Relaxed crystal structures

Sr3CaSi4O12 (C2), relaxed in r2SCAN:
{"group": "C2", "cell": {"a": 10.264, "b": 10.435, "c": 5.092, "beta": 97.3}, "sites": [["Ca", "2a", 0, 0.0135, 0], ["Sr", "2a", 0, 0.5976, 0], ["Sr", "2b", 0, 0.3832, 0.5], ["Sr", "2b", 0, 0.8085, 0.5], ["Si", "4c", 0.2161, 0.2898, 1.0179], ["Si", "4c", 0.2137, 0.1162, 0.5156], ["O", "4c", 0.1298, 0.6012, 0.4483], ["O", "4c", 0.1271, 0.8057, 0.952], ["O", "4c", 0.1325, 0.4132, 0.9315], ["O", "4c", 0.1264, 0.9971, 0.4098], ["O", "4c", 0.1706, 0.2374, 0.304], ["O", "4c", 0.1648, 0.1699, 0.8018]]}

SrMg3Si4O12 (C2), relaxed in r2SCAN:
{"group": "C2", "cell": {"a": 9.776, "b": 9.039, "c": 5.256, "beta": 106.65}, "sites": [["Sr", "2a", 0, 0.0047, 0], ["Mg", "2a", 0, 0.6058, 0], ["Mg", "2b", 0, 0.4474, 0.5], ["Mg", "2b", 0, 0.7953, 0.5], ["Si", "4c", 0.2089, 0.2908, 1.012], ["Si", "4c", 0.2134, 0.1078, 0.5213], ["O", "4c", 0.1137, 0.6104, 0.3915], ["O", "4c", 0.1194, 0.7829, 0.8933], ["O", "4c", 0.1253, 0.4403, 0.894], ["O", "4c", 0.1434, 0.9493, 0.445], ["O", "4c", 0.1517, 0.2196, 0.2573], ["O", "4c", 0.1528, 0.173, 0.7604]]}

BaSr3Si4O12 (C2), relaxed in r2SCAN:
{"group": "C2", "cell": {"a": 10.397, "b": 10.639, "c": 5.147, "beta": 96.66}, "sites": [["Ba", "2a", 0, 0.0225, 0], ["Sr", "2a", 0, 0.5942, 0], ["Sr", "2b", 0, 0.379, 0.5], ["Sr", "2b", 0, 0.8049, 0.5], ["Si", "4c", 0.2174, 0.2876, 1.0144], ["Si", "4c", 0.2192, 0.1142, 0.5167], ["O", "4c", 0.1263, 0.6031, 0.4512], ["O", "4c", 0.128, 0.7944, 0.95], ["O", "4c", 0.1358, 0.4122, 0.9488], ["O", "4c", 0.139, 0.9879, 0.4678], ["O", "4c", 0.1657, 0.2179, 0.2776], ["O", "4c", 0.1669, 0.1862, 0.774]]}

BaMg3Si4O12 (C2), relaxed in r2SCAN:
{"group": "C2", "cell": {"a": 9.845, "b": 9.249, "c": 5.28, "beta": 106.35}, "sites": [["Ba", "2a", 0, 0.0039, 0], ["Mg", "2a", 0, 0.6018, 0], ["Mg", "2b", 0, 0.4486, 0.5], ["Mg", "2b", 0, 0.7928, 0.5], ["Si", "4c", 0.2114, 0.2908, 1.0213], ["Si", "4c", 0.2164, 0.1104, 0.5317], ["O", "4c", 0.1118, 0.6099, 0.389], ["O", "4c", 0.1187, 0.7737, 0.8878], ["O", "4c", 0.1292, 0.4383, 0.9037], ["O", "4c", 0.1472, 0.9538, 0.4729], ["O", "4c", 0.1565, 0.2206, 0.2685], ["O", "4c", 0.1564, 0.1813, 0.7637]]}

Sr3CaSi4O12 (C2), relaxed in r2SCAN:
{"group": "C2", "cell": {"a": 10.274, "b": 10.117, "c": 5.251, "beta": 100.3}, "sites": [["Sr", "2a", 0, 0.0135, 0], ["Ca", "2a", 0, 0.5902, 0], ["Sr", "2b", 0, 0.3779, 0.5], ["Sr", "2b", 0, 0.7945, 0.5], ["Si", "4c", 0.2158, 0.2842, 1.0116], ["Si", "4c", 0.2165, 0.108, 0.518], ["O", "4c", 0.1259, 0.5948, 0.4157], ["O", "4c", 0.1263, 0.7876, 0.9451], ["O", "4c", 0.1362, 0.4177, 0.9382], ["O", "4c", 0.1363, 0.9772, 0.4344], ["O", "4c", 0.1671, 0.2169, 0.2732], ["O", "4c", 0.158, 0.1775, 0.7676]]}
